Relaxed surfaces of TlAlSe2 (I4/mcm)

Miller indices refer to the conventional cell with roughly a = 8.2 Å, c = 6.4 Å. A slab's termination, or an adsorbate's site, needn't be the most stable one. Unless it was free, the lattice is the bulk crystal's, which may come from another functional.

A (110) slab (6 Al, 12 Se and 6 Tl atoms), relaxed in r2SCAN+rVV10 with the first 12 atoms held:
24
Lattice="6.2847 0 0 3.1423 5.6026 0 0 0 31.2079" pbc="T T F"
Se 6.285 2.801 11.813
Tl 1.571 0 12.803
Tl 4.713 0 12.803
Se 3.142 2.801 13.792
Se 6.285 0.989 15.604
Al 1.571 2.801 15.604
Al 4.713 2.801 15.604
Se 6.285 4.613 15.604
Se 3.142 2.801 17.416
Tl 1.571 0 18.405
Tl 4.713 0 18.405
Se 6.285 2.801 19.395
Tl 1.571 0 7.439
Se 6.285 2.801 8.132
Se 3.11 0.991 9.942
Se 3.174 4.612 9.942
Al 4.733 2.765 9.955
Al 7.836 2.838 9.955
Se 3.11 0.991 21.266
Al 4.733 2.765 21.253
Al 7.836 2.838 21.253
Se 3.174 4.612 21.266
Se 6.285 2.801 23.076
Tl 1.571 0 23.768

A (110) slab (8 Al, 16 Se and 8 Tl atoms), relaxed in r2SCAN+rVV10 with the first 12 atoms held:
32
Lattice="6.2847 0 0 3.1423 5.6026 0 0 0 36.8105" pbc="T T F"
Se 6.285 0.989 15.604
Al 1.571 2.801 15.604
Al 4.713 2.801 15.604
Se 6.285 4.613 15.604
Se 3.142 2.801 17.416
Tl 1.571 0 18.405
Tl 4.713 0 18.405
Se 6.285 2.801 19.395
Se 3.142 0.989 21.207
Al 1.571 2.801 21.207
Al 4.713 2.801 21.207
Se 3.142 4.613 21.207
Tl 1.571 0 7.286
Se 6.285 2.801 7.961
Se 3.106 0.989 9.797
Al 4.731 2.758 9.784
Al 7.838 2.845 9.784
Se 3.178 4.614 9.797
Se 6.285 2.801 11.628
Tl 1.571 0 12.578
Tl 4.713 0 12.824
Se 3.142 2.801 13.774
Se 6.285 2.801 23.036
Tl 1.571 0 23.987
Tl 4.713 0 24.232
Se 3.142 2.801 25.183
Se 6.249 0.989 27.014
Al 1.589 2.758 27.026
Al 4.696 2.845 27.026
Se 6.321 4.614 27.014
Se 3.142 2.801 28.85
Tl 4.713 0 29.525
